Relaxed point defects in Ca5Al2Si2N8 (Pbcn)

Each is one defect in a periodic cell, named by the atoms that it adds and removes. Nearby atoms may have rearranged, and its site needn't be the most stable one. Unless it was free, the lattice is the bulk crystal's, which may come from another functional.

N in place of one Ca atom (Al16Ca39N65Si16, charge -5), loosely relaxed in r2SCAN:
136
Lattice="9.2255 -6.1406 0 9.2255 6.1406 0 0 0 15.4479" pbc="T T T"
N 10.478 -3.024 0.094
N 3.293 -0.087 0.121
N 12.562 -0.112 0.11
N 10.463 2.698 0.124
Ca 12.483 -3.849 1.069
Si 9.169 -3.528 1.129
Si 4.657 -0.622 1.088
Si 13.926 -0.586 1.133
Ca 12.553 2.277 1.096
Ca 16.867 -1.023 1.162
Ca 1.343 -0.775 1.219
Ca 10.521 -0.698 1.161
Si 9.118 2.333 1.184
N 8.899 -5.171 1.44
N 5.014 -2.25 1.434
Ca 6.462 -4.182 1.486
N 14.265 -2.213 1.452
Ca 7.349 -1.06 1.643
N 8.736 0.767 1.63
Ca 6.345 1.994 1.581
N 9.077 -2.55 2.545
N 4.792 0.381 2.513
N 13.992 0.45 2.534
N 9.061 3.511 2.473
N 11.778 -3.912 3.588
N 2.071 -0.854 3.607
N 11.772 2.234 3.634
Al 10.587 -2.516 3.684
N 11.315 -0.835 3.68
Al 3.282 0.54 3.664
Al 12.508 0.555 3.707
Al 10.554 3.597 3.67
Ca 9.178 -5.299 3.859
Ca 4.615 -2.23 3.867
Ca 13.887 -2.235 3.867
Ca 9.197 0.811 3.944
Al 7.867 3.63 4.006
N 6.713 -3.92 4.129
Al 7.899 -2.525 4.068
Al 5.954 0.531 4.1
Al 15.186 0.546 4.05
N 6.676 2.227 4.122
N 7.156 -0.858 4.16
N 16.394 -0.823 4.168
N 9.408 -2.661 5.239
N 4.417 0.43 5.225
N 9.386 3.502 5.213
N 13.692 0.469 5.271
Ca 12.05 -4.116 6.128
Ca 1.9 -1.049 6.095
Ca 11.084 -1.082 6.198
Ca 12.034 2.025 6.196
N 9.658 -5.312 6.311
N 4.158 -2.189 6.35
N 13.423 -2.209 6.305
N 9.708 0.879 6.371
Ca 5.902 -3.832 6.581
Si 9.295 -3.682 6.633
Ca 8.046 -0.848 6.563
Ca 17.133 -0.813 6.556
Si 9.297 2.507 6.636
Si 4.646 -0.557 6.682
Si 13.779 -0.593 6.661
Ca 5.896 2.183 6.67
N 6.134 -0.211 7.409
N 7.932 2.984 7.624
N 7.945 -3.244 7.669
N 15.126 -0.098 7.673
N 10.523 -3.014 7.781
N 3.365 0.137 7.77
N 12.522 0.06 7.828
N 10.522 3.197 7.812
Si 13.867 0.556 8.844
Ca 1.198 0.732 8.751
Si 9.14 3.626 8.823
Si 9.189 -2.58 8.859
Ca 3.321 -2.179 8.938
Ca 10.486 0.774 8.925
Ca 12.441 -2.49 9.13
N 5.158 2.234 9.059
N 14.22 2.197 9.11
N 8.731 5.242 9.141
Ca 6.405 -1.997 9.237
N 8.846 -0.942 9.151
Si 4.161 0.83 9.205
Ca 7.195 0.927 9.288
Ca 6.412 4.124 9.309
Ca 16.6 1.041 9.372
N 4.843 -0.464 10.142
N 9.129 -3.628 10.24
N 9.047 2.571 10.2
N 13.996 -0.456 10.25
N 2.848 1.319 10.254
N 11.667 4.065 11.24
N 11.377 0.914 11.328
Al 2.994 -0.219 11.425
Al 10.572 2.588 11.371
Al 10.693 -3.899 11.506
N 11.722 -2.214 11.467
Al 12.516 -0.547 11.458
Ca 9.369 -1.004 11.619
Ca 13.759 2.334 11.606
Al 5.849 -0.562 11.731
Ca 4.781 2.247 11.75
Al 7.886 2.487 11.743
Ca 9.027 5.251 11.654
Al 7.854 -3.58 11.792
N 6.551 -2.267 11.799
Al 15.192 -0.515 11.804
N 16.413 0.841 11.8
N 7.067 0.855 11.846
N 6.716 3.923 11.835
N 1.531 0.557 12.403
N 9.272 -3.115 12.894
N 4.386 -0.299 12.892
N 9.387 2.653 12.93
N 13.707 -0.474 12.993
Ca 2.381 -1.449 13.726
Ca 11.115 1.094 13.837
Ca 11.992 -2.18 13.856
Ca 9.171 -5.113 14.13
N 13.41 2.179 14.072
N 9.646 -0.681 14.156
Ca 7.785 0.713 14.214
N 4.398 2.28 14.198
Ca 5.831 -2.324 14.271
Ca 6.006 3.941 14.295
Si 9.23 -2.302 14.396
Si 4.479 0.603 14.369
Si 13.811 0.56 14.391
Si 9.207 3.392 14.484
N 9.315 5.032 14.584
N 7.912 -2.849 15.44
N 5.86 -0.008 15.358
N 15.141 0.085 15.424
N 7.843 2.834 15.412

N in place of one Ca atom (Al16Ca39N65Si16, charge -2, atomic moments summing to 0.6 μB), loosely relaxed in r2SCAN:
136
Lattice="9.2255 -6.1406 0 9.2255 6.1406 0 0 0 15.4479" pbc="T T T"
N 10.53 -2.997 0.141
N 3.35 -0.127 0.103
N 12.568 -0.053 0.078
N 10.469 2.915 0.085
Ca 12.51 -3.869 1.026
Ca 1.285 -0.664 1.006
Si 9.192 -3.56 1.108
Si 4.696 -0.621 1.089
Si 13.931 -0.529 1.088
Ca 12.544 2.315 1.133
Ca 10.583 -0.754 1.166
Si 9.141 2.371 1.162
N 8.824 -5.192 1.413
N 5.059 -2.247 1.434
N 14.299 -2.161 1.384
Ca 16.72 -1.034 1.411
Ca 6.475 -4.119 1.587
Ca 7.412 -1.045 1.625
N 8.858 0.769 1.567
Ca 6.354 2.002 1.564
N 9.055 -2.592 2.541
N 4.806 0.391 2.506
N 14.01 0.471 2.511
N 9.032 3.508 2.467
N 11.785 -3.897 3.578
N 2.05 -0.819 3.569
N 11.337 -0.839 3.645
Al 3.277 0.549 3.631
N 11.76 2.244 3.602
Al 10.553 3.633 3.624
Al 10.58 -2.512 3.671
Al 12.514 0.566 3.675
Ca 9.227 -5.287 3.827
Ca 13.827 -2.2 3.817
Ca 4.639 -2.213 3.855
Ca 9.244 0.833 3.913
Al 7.872 3.625 4.021
Al 7.902 -2.514 4.087
N 16.4 -0.819 4.113
Al 5.952 0.549 4.07
Al 15.191 0.556 4.053
N 6.662 2.244 4.132
N 6.703 -3.903 4.151
N 7.147 -0.841 4.19
N 9.421 -2.601 5.246
N 4.427 0.452 5.219
N 13.685 0.477 5.244
N 9.391 3.522 5.207
Ca 12.03 -4.098 6.1
Ca 1.837 -1.026 6.089
Ca 12.024 2.046 6.127
Ca 11.07 -1.04 6.15
N 9.667 -5.263 6.306
N 4.193 -2.193 6.325
N 13.421 -2.189 6.317
N 9.674 0.885 6.355
Ca 17.16 -0.762 6.545
Ca 5.924 -3.837 6.563
Si 9.302 -3.636 6.629
Ca 7.942 -0.767 6.584
Si 4.563 -0.56 6.621
Si 13.791 -0.563 6.635
Ca 5.925 2.318 6.561
Si 9.295 2.52 6.624
N 7.943 -3.155 7.641
N 5.926 -0.069 7.623
N 15.151 -0.077 7.643
N 7.94 3.008 7.635
N 10.542 -2.979 7.8
N 3.332 0.106 7.785
N 12.552 0.089 7.812
N 10.537 3.195 7.786
Si 9.185 -2.493 8.817
Si 4.685 0.592 8.806
Si 13.91 0.583 8.818
Ca 1.313 0.806 8.844
Si 9.179 3.669 8.808
Ca 12.538 -2.319 8.934
Ca 10.542 0.793 8.884
Ca 12.547 3.884 8.875
N 8.824 -0.857 9.102
N 5.07 2.217 9.111
N 14.267 2.219 9.105
N 8.804 5.291 9.121
Ca 6.448 -2.027 9.324
Ca 7.418 1.042 9.322
Ca 16.648 1.055 9.333
Ca 6.449 4.124 9.333
N 9.067 -3.493 10.219
N 4.811 -0.448 10.186
N 14.037 -0.428 10.222
N 9.085 2.622 10.193
N 2.123 0.875 11.075
N 11.348 0.87 11.3
N 11.768 3.956 11.306
N 11.792 -2.219 11.359
Al 3.285 -0.488 11.359
Al 12.54 -0.536 11.41
Al 10.589 2.55 11.372
Al 10.595 -3.652 11.464
Ca 9.317 -0.911 11.595
Ca 4.64 2.199 11.641
Ca 13.828 2.253 11.589
Ca 9.343 5.443 11.58
Al 7.893 -3.562 11.767
N 6.638 -2.228 11.825
Al 5.953 -0.53 11.761
Al 15.222 -0.517 11.788
N 7.171 0.853 11.805
N 16.427 0.869 11.826
Al 7.907 2.546 11.752
N 6.688 3.913 11.815
N 9.367 -3.332 12.91
N 4.452 -0.377 12.91
N 9.422 2.643 12.922
N 13.711 -0.414 12.961
Ca 12.044 -2.155 13.843
Ca 11.094 1.037 13.828
Ca 11.961 4.26 13.809
N 0.742 -0.438 13.889
N 9.682 -0.783 14.049
N 13.379 2.242 14.031
N 4.383 2.254 14.134
Ca 7.829 0.653 14.22
Ca 8.12 -5.163 14.255
Ca 5.893 -2.298 14.298
Ca 6.029 3.931 14.277
Si 9.321 -2.411 14.37
Si 4.502 0.583 14.362
Si 13.8 0.622 14.36
Si 9.161 3.352 14.438
N 8.865 5.026 14.454
N 7.949 -2.897 15.384
N 5.905 0.002 15.36
N 15.155 0.19 15.386
N 7.851 2.782 15.392

N in place of one Ca atom (Al16Ca39N65Si16, charge -4, atomic moments summing to 0.7 μB), loosely relaxed in r2SCAN:
136
Lattice="9.2255 -6.1406 0 9.2255 6.1406 0 0 0 15.4479" pbc="T T T"
N 3.327 -0.113 0.111
N 12.565 -0.05 0.11
N 10.48 2.884 0.094
N 10.502 -3.011 0.16
Ca 1.264 -0.699 1.045
Ca 12.503 -3.863 1.068
Si 9.17 -3.573 1.129
Si 4.681 -0.605 1.102
Si 13.919 -0.536 1.115
Ca 12.537 2.339 1.118
Si 9.139 2.428 1.137
Ca 10.539 -0.722 1.157
N 8.806 -5.209 1.431
N 14.287 -2.164 1.422
N 5.046 -2.228 1.453
Ca 16.679 -1.033 1.537
N 8.779 0.827 1.523
Ca 6.449 -4.114 1.594
Ca 7.395 -1.043 1.622
Ca 6.375 2.001 1.564
N 9.051 -2.599 2.55
N 4.797 0.421 2.507
N 14.015 0.471 2.528
N 9.046 3.523 2.487
N 11.768 -3.911 3.59
N 2.064 -0.832 3.578
N 11.311 -0.834 3.642
N 11.764 2.239 3.613
Al 10.56 3.626 3.646
Al 10.577 -2.515 3.679
Al 3.283 0.545 3.655
Al 12.507 0.558 3.691
Ca 9.254 -5.292 3.856
Ca 4.616 -2.206 3.892
Ca 13.864 -2.248 3.871
Ca 9.228 0.837 3.899
Al 7.891 -2.529 4.077
N 7.173 -0.845 4.129
N 16.39 -0.834 4.118
Al 5.958 0.535 4.092
Al 15.182 0.548 4.078
N 6.678 2.228 4.128
Al 7.879 3.611 4.05
N 6.687 -3.91 4.168
N 9.407 -2.656 5.243
N 4.421 0.411 5.222
N 9.399 3.513 5.218
N 13.679 0.445 5.264
Ca 12.049 -4.129 6.141
Ca 1.9 -1.051 6.101
Ca 11.083 -1.085 6.193
Ca 12.027 2.017 6.178
N 9.67 -5.312 6.31
N 13.422 -2.222 6.306
N 9.713 0.881 6.346
N 4.155 -2.199 6.36
Ca 8.047 -0.837 6.549
Ca 5.9 -3.835 6.597
Si 9.299 -3.684 6.637
Ca 17.145 -0.801 6.569
Si 9.301 2.505 6.634
Si 4.647 -0.568 6.689
Si 13.776 -0.605 6.664
Ca 5.896 2.177 6.672
N 6.129 -0.225 7.43
N 7.934 2.978 7.623
N 7.948 -3.254 7.676
N 15.127 -0.11 7.673
N 10.526 -3.016 7.79
N 3.366 0.12 7.781
N 12.523 0.056 7.828
N 10.524 3.187 7.814
Si 13.87 0.545 8.844
Ca 1.21 0.731 8.797
Si 9.143 3.626 8.822
Si 9.186 -2.573 8.855
Ca 10.49 0.764 8.927
Ca 12.553 3.915 8.915
Ca 12.445 -2.495 9.137
N 8.84 -0.938 9.147
N 5.162 2.211 9.068
N 14.239 2.181 9.12
N 8.731 5.242 9.139
Ca 6.415 -1.999 9.233
Si 4.173 0.805 9.207
Ca 7.223 0.936 9.283
Ca 6.417 4.111 9.314
Ca 16.601 1.031 9.379
N 9.121 -3.608 10.249
N 4.823 -0.497 10.178
N 9.049 2.582 10.204
N 13.988 -0.466 10.255
N 2.877 1.329 10.273
N 11.34 0.881 11.333
N 11.735 3.985 11.272
Al 3.159 -0.35 11.396
Al 10.57 2.558 11.376
Al 10.662 -3.814 11.52
N 11.705 -2.201 11.492
Al 12.499 -0.543 11.465
Ca 9.327 -1 11.633
Ca 13.784 2.312 11.598
Al 5.903 -0.572 11.745
Al 7.885 2.487 11.744
Ca 9.085 5.239 11.704
Al 7.882 -3.597 11.785
N 6.612 -2.265 11.81
Al 15.174 -0.533 11.804
N 7.09 0.845 11.844
Ca 4.772 2.24 11.755
N 6.705 3.915 11.846
N 16.385 0.841 11.87
N 1.656 0.577 12.122
N 4.441 -0.352 12.919
N 9.375 2.609 12.938
N 9.298 -3.3 12.953
N 13.69 -0.442 12.998
Ca 2.561 -1.67 13.762
Ca 11.073 1.078 13.848
Ca 12.003 -2.177 13.874
N 9.64 -0.765 14.13
N 13.38 2.237 14.059
Ca 7.841 0.751 14.238
N 4.397 2.265 14.195
N 9.42 5.156 14.238
Ca 8.195 -5.228 14.266
Ca 5.862 -2.287 14.283
Ca 5.991 3.951 14.324
Si 9.267 -2.405 14.402
Si 4.502 0.59 14.375
Si 13.796 0.615 14.377
Si 9.21 3.519 14.411
N 7.913 -2.919 15.425
N 5.898 0.015 15.373
N 15.167 0.153 15.393
N 7.871 2.984 15.404

N in place of one Al atom (Al15Ca40N65Si16, charge +2), loosely relaxed in r2SCAN:
136
Lattice="9.2255 -6.1406 0 9.2255 6.1406 0 0 0 15.4479" pbc="T T T"
N 3.279 -0.071 0.049
N 10.492 -3.131 0.148
N 7.874 -2.892 0.077
N 12.5 -0.087 0.067
N 10.51 2.998 0.067
Ca 1.279 -0.763 1.147
Si 4.636 -0.57 1.067
Si 13.868 -0.582 1.074
Si 9.151 2.503 1.08
Ca 12.501 -3.86 1.193
Si 9.136 -3.624 1.162
Ca 10.503 -0.776 1.205
Ca 12.502 2.29 1.159
N 8.76 -5.266 1.407
N 4.991 -2.205 1.364
N 14.232 -2.216 1.367
N 8.78 0.87 1.38
Ca 6.401 -4.107 1.624
Ca 16.602 -1.041 1.612
Ca 6.419 2.027 1.595
Ca 7.37 -1.031 1.65
N 4.769 0.437 2.48
N 13.999 0.42 2.489
N 9.042 3.516 2.486
N 9.052 -2.636 2.576
N 11.756 -3.919 3.631
N 2.064 -0.847 3.589
N 11.288 -0.845 3.633
N 11.756 2.221 3.592
Al 10.555 3.611 3.647
Al 10.554 -2.529 3.707
Al 3.269 0.532 3.662
Al 12.497 0.54 3.665
Ca 9.222 -5.296 3.865
Ca 4.595 -2.226 3.856
Ca 13.836 -2.215 3.851
Ca 9.222 0.869 3.864
Al 5.943 0.538 4.049
Al 7.883 3.611 4.049
N 6.663 -3.912 4.148
Al 7.873 -2.532 4.092
N 16.375 -0.844 4.13
Al 15.172 0.539 4.059
N 6.674 2.226 4.11
N 7.144 -0.844 4.151
N 4.444 0.415 5.218
N 13.673 0.448 5.228
N 9.395 3.507 5.218
N 9.349 -2.617 5.306
Ca 12.052 -4.128 6.091
Ca 1.849 -1.056 6.086
Ca 11.058 -1.027 6.12
Ca 12.017 2.026 6.116
N 4.214 -2.229 6.35
N 13.45 -2.21 6.334
N 9.688 -5.285 6.354
N 9.642 0.868 6.352
Ca 7.952 -0.774 6.537
Ca 17.152 -0.784 6.545
Ca 5.954 2.284 6.52
Ca 5.945 -3.862 6.56
Si 4.575 -0.593 6.622
Si 13.794 -0.57 6.618
Si 9.287 2.505 6.629
Si 9.334 -3.661 6.686
N 5.938 -0.104 7.634
N 7.932 3.001 7.635
N 15.139 -0.087 7.659
N 10.623 -2.969 7.779
N 3.337 0.09 7.792
N 12.535 0.084 7.779
N 10.528 3.175 7.798
N 8.05 -3.265 7.864
Ca 12.667 -2.322 8.727
Si 4.699 0.576 8.786
Si 13.869 0.557 8.809
Ca 1.279 0.728 8.771
Si 9.172 3.657 8.808
Si 9.348 -2.464 8.852
Ca 10.532 0.788 8.869
Ca 12.542 3.843 8.853
N 5.097 2.188 9.118
N 8.784 5.282 9.128
N 8.85 -0.894 9.179
N 14.256 2.173 9.151
Ca 6.447 -2.023 9.253
Ca 7.439 1.047 9.28
Ca 16.605 1.01 9.306
Ca 6.464 4.104 9.283
N 13.924 -0.536 10.192
N 4.769 -0.439 10.198
N 9.042 2.63 10.206
N 9.609 -3.491 10.368
N 10.929 -3.61 10.908
N 2.131 1.276 11.137
N 11.69 -2.525 11.159
Al 3.304 -0.494 11.346
N 11.262 0.839 11.304
N 11.602 4.092 11.271
Al 12.459 -0.518 11.357
Al 10.541 2.561 11.374
Ca 9.125 -0.917 11.626
Ca 4.782 2.213 11.599
Ca 13.977 2.221 11.58
Ca 9.059 5.204 11.6
N 6.771 -2.242 11.721
N 16.316 0.835 11.75
Al 5.96 -0.569 11.752
Al 15.128 -0.589 11.756
N 7.131 0.834 11.837
Al 7.897 2.496 11.777
N 6.711 3.909 11.839
Al 7.941 -3.677 11.892
N 13.589 -0.513 12.917
N 4.406 -0.401 12.895
N 9.393 2.641 12.94
N 9.193 -3.621 13.179
Ca 1.74 1.157 13.809
Ca 11.982 4.142 13.838
Ca 11.003 1.047 13.855
Ca 11.96 -2.032 13.972
N 9.636 -0.889 14.035
N 4.135 2.214 14.003
N 13.396 2.189 13.981
N 9.645 5.291 14.017
Si 4.507 0.593 14.341
Si 13.731 0.558 14.329
Ca 7.91 0.768 14.329
Si 9.272 3.662 14.349
Ca 5.889 3.838 14.318
Si 9.205 -2.494 14.438
Ca 5.896 -2.307 14.373
Ca 17.145 0.769 14.372
N 5.872 0.086 15.334
N 15.09 0.073 15.333
N 7.914 3.17 15.357

N in place of one Al atom (Al15Ca40N65Si16, charge -2), loosely relaxed in r2SCAN:
136
Lattice="9.2255 -6.1406 0 9.2255 6.1406 0 0 0 15.4479" pbc="T T T"
N 10.479 -3.156 0.106
N 7.867 -2.906 0.051
N 3.3 -0.092 0.082
N 12.518 -0.087 0.088
N 10.51 3.01 0.083
Ca 12.509 -3.857 1.128
Si 9.13 -3.626 1.132
Ca 1.279 -0.728 1.105
Si 4.652 -0.581 1.095
Si 13.877 -0.571 1.099
Si 9.152 2.507 1.087
Ca 10.501 -0.782 1.152
Ca 12.506 2.303 1.15
N 8.752 -5.26 1.416
N 4.996 -2.21 1.421
N 14.255 -2.199 1.404
N 8.791 0.877 1.398
Ca 6.403 -4.101 1.616
Ca 7.377 -1.034 1.622
Ca 16.609 -1.033 1.603
Ca 6.417 2.02 1.576
N 9.054 -2.616 2.532
N 4.775 0.447 2.496
N 13.989 0.448 2.502
N 9.039 3.523 2.496
N 11.766 -3.897 3.594
N 2.06 -0.823 3.586
N 11.284 -0.827 3.597
N 11.749 2.24 3.609
Al 10.559 -2.512 3.677
Al 3.264 0.557 3.664
Al 12.485 0.552 3.673
Al 10.553 3.64 3.67
Ca 9.236 -5.291 3.851
Ca 4.572 -2.2 3.867
Ca 13.822 -2.232 3.868
Ca 9.232 0.853 3.865
N 6.656 -3.899 4.132
Al 7.879 -2.52 4.075
N 7.139 -0.835 4.134
N 16.357 -0.84 4.122
Al 15.16 0.549 4.067
Al 5.939 0.551 4.065
N 6.676 2.233 4.12
Al 7.876 3.619 4.06
N 9.401 -2.604 5.22
N 4.425 0.444 5.226
N 13.65 0.436 5.234
N 9.387 3.538 5.234
Ca 11.977 -4.13 6.144
Ca 11.998 2.023 6.146
Ca 11.015 -1.061 6.182
Ca 1.779 -1.013 6.221
N 9.607 -5.269 6.25
N 4.129 -2.189 6.333
N 13.389 -2.225 6.321
N 9.656 0.886 6.31
Ca 5.867 -3.835 6.568
Si 9.251 -3.651 6.598
Ca 7.92 -0.775 6.573
Ca 17.14 -0.758 6.56
Si 4.532 -0.567 6.636
Si 13.753 -0.596 6.635
Ca 5.92 2.288 6.598
Si 9.287 2.509 6.636
N 7.869 -3.126 7.533
N 5.918 -0.124 7.615
N 15.114 -0.109 7.636
N 7.945 3.011 7.642
N 10.469 -3.011 7.786
N 3.32 0.144 7.832
N 12.517 0.066 7.802
N 10.535 3.156 7.811
Si 9.09 -2.516 8.774
Si 13.871 0.542 8.815
Si 4.73 0.575 8.801
Si 9.185 3.664 8.821
Ca 12.549 -2.435 8.913
Ca 10.531 0.769 8.917
Ca 12.536 3.893 8.899
N 8.836 -0.859 9.066
N 5.209 2.182 9.056
N 14.219 2.177 9.121
N 8.825 5.291 9.137
Ca 10.557 -5.093 9.215
Ca 16.6 1.013 9.296
Ca 6.46 4.101 9.302
Ca 6.467 -2.103 9.379
Ca 7.434 0.997 9.371
N 8.737 -3.467 10.13
N 4.841 -0.456 10.198
N 14.008 -0.5 10.206
N 9.074 2.626 10.223
N 11.847 -3.699 10.663
N 11.38 0.854 11.318
N 11.68 4.061 11.31
Al 12.53 -0.61 11.382
Al 3.354 -0.458 11.371
N 2.434 1.177 11.359
Al 10.59 2.552 11.385
N 11.832 -2.362 11.472
Ca 9.465 -1.382 11.555
Ca 4.696 2.231 11.608
Ca 13.899 2.164 11.602
Ca 9.053 5.211 11.603
Al 7.864 -3.669 11.767
Al 5.972 -0.571 11.798
Al 15.155 -0.581 11.782
N 16.321 0.799 11.835
Al 7.907 2.495 11.791
N 6.59 -2.287 11.882
N 7.096 0.871 11.882
N 6.765 3.933 11.866
N 13.654 -0.463 12.965
N 4.446 -0.447 12.966
N 9.418 2.635 12.952
N 9.138 -3.541 13.09
Ca 10.972 -4.923 13.61
Ca 11.024 1.015 13.814
Ca 11.987 4.16 13.824
Ca 11.995 -2.062 13.882
N 13.376 2.2 14.05
N 9.634 5.299 14.035
N 9.653 -0.885 14.06
N 4.199 2.213 14.117
Ca 7.915 0.725 14.238
Ca 5.9 -2.307 14.285
Ca 17.13 0.817 14.292
Ca 5.909 3.854 14.3
Si 9.198 -2.494 14.405
Si 4.528 0.572 14.372
Si 13.754 0.573 14.363
Si 9.28 3.662 14.353
N 5.899 0.068 15.375
N 15.111 0.097 15.377
N 7.918 3.165 15.359

N in place of one Al atom (Al15Ca40N65Si16, charge -4), loosely relaxed in r2SCAN:
136
Lattice="9.2255 -6.1406 0 9.2255 6.1406 0 0 0 15.4479" pbc="T T T"
N 7.879 -2.861 0.113
N 3.323 -0.09 0.125
N 12.566 -0.044 0.121
N 10.498 2.962 0.093
N 10.483 -3.004 0.186
Ca 1.261 -0.671 1.022
Ca 12.484 -3.859 1.079
Si 4.681 -0.571 1.11
Si 13.911 -0.54 1.133
Si 9.144 2.499 1.118
Si 9.155 -3.563 1.173
Ca 10.529 -0.713 1.194
Ca 12.534 2.343 1.175
N 8.797 -5.21 1.44
N 14.262 -2.173 1.42
N 5.026 -2.192 1.474
N 8.776 0.888 1.479
Ca 6.427 -4.085 1.619
Ca 16.649 -1.005 1.606
Ca 6.396 2.03 1.583
Ca 7.388 -1.011 1.652
N 4.802 0.459 2.51
N 14.003 0.471 2.54
N 9.042 3.554 2.495
N 9.062 -2.592 2.589
N 11.768 -3.898 3.606
N 2.071 -0.819 3.579
N 11.302 -0.82 3.64
N 11.748 2.244 3.61
Al 10.556 3.645 3.647
Al 10.577 -2.502 3.704
Al 3.285 0.563 3.665
Al 12.498 0.563 3.705
Ca 9.258 -5.276 3.863
Ca 4.609 -2.179 3.908
Ca 13.845 -2.247 3.882
Ca 9.239 0.859 3.898
Al 7.889 -2.515 4.095
N 7.167 -0.828 4.134
N 16.374 -0.825 4.125
Al 5.956 0.553 4.098
Al 15.17 0.562 4.093
N 6.678 2.243 4.131
Al 7.875 3.625 4.064
N 6.674 -3.893 4.168
N 4.422 0.422 5.227
N 9.389 3.526 5.223
N 9.408 -2.629 5.25
N 13.661 0.454 5.268
Ca 1.882 -1.041 6.094
Ca 12.035 -4.117 6.163
Ca 11.059 -1.084 6.228
Ca 12.01 2.019 6.172
N 9.646 -5.296 6.291
N 4.13 -2.195 6.348
N 13.412 -2.218 6.301
N 9.718 0.887 6.32
Ca 5.875 -3.822 6.599
Si 9.273 -3.665 6.627
Ca 8.025 -0.814 6.561
Ca 17.126 -0.786 6.577
Si 9.29 2.498 6.628
Si 4.631 -0.568 6.689
Si 13.756 -0.601 6.666
Ca 5.87 2.176 6.682
N 6.098 -0.213 7.455
N 7.909 -3.217 7.621
N 7.918 2.926 7.631
N 15.105 -0.096 7.659
N 10.486 -3.011 7.8
N 3.356 0.103 7.774
N 12.508 0.058 7.837
N 10.501 3.192 7.809
Ca 1.162 0.752 8.741
Si 9.125 -2.546 8.839
Si 13.863 0.564 8.834
Si 9.111 3.625 8.808
Ca 10.491 0.777 8.939
Ca 12.513 3.909 8.873
N 8.836 -0.889 9.102
N 5.128 2.204 9.101
N 14.207 2.207 9.091
N 8.647 5.232 9.069
Ca 12.342 -2.509 9.243
Si 4.182 0.772 9.185
Ca 6.42 -2.038 9.275
Ca 7.225 0.939 9.285
Ca 6.37 4.129 9.291
Ca 16.57 1.039 9.378
N 8.905 -3.511 10.228
N 4.83 -0.536 10.182
N 2.884 1.354 10.211
N 9.079 2.636 10.236
N 14.037 -0.394 10.27
N 2.041 0.18 10.73
N 11.28 0.795 11.346
Al 3.387 -0.804 11.4
Al 10.562 2.46 11.44
Al 12.566 -0.492 11.483
N 11.888 3.688 11.52
Ca 9.192 5.233 11.541
N 11.821 -2.11 11.574
Ca 9.478 -1.089 11.616
Ca 13.816 2.225 11.629
Ca 4.8 2.26 11.718
Ca 10.741 -4.058 11.842
Al 7.807 -3.572 11.79
N 6.504 -2.279 11.843
Al 5.94 -0.556 11.77
Al 15.223 -0.525 11.81
Al 7.885 2.504 11.755
N 16.447 0.814 11.861
N 7.056 0.881 11.851
N 6.707 3.917 11.854
N 4.412 -0.373 12.935
N 13.754 -0.349 13.012
N 9.35 2.556 12.969
N 9.034 -3.332 13.122
Ca 12.031 -2.03 13.938
Ca 11.071 1.066 13.882
Ca 11.946 4.248 13.913
N 4.293 2.264 14.131
N 9.571 5.213 14.052
N 9.644 -0.769 14.159
Ca 7.878 0.786 14.245
N 13.424 2.266 14.158
Ca 8.115 -5.265 14.286
Ca 5.937 -2.275 14.296
Ca 5.958 3.944 14.325
Si 4.471 0.599 14.374
Si 13.827 0.644 14.422
Si 9.241 3.598 14.356
Si 9.21 -2.386 14.484
N 5.89 0.065 15.363
N 15.177 0.139 15.434
N 7.898 3.116 15.393
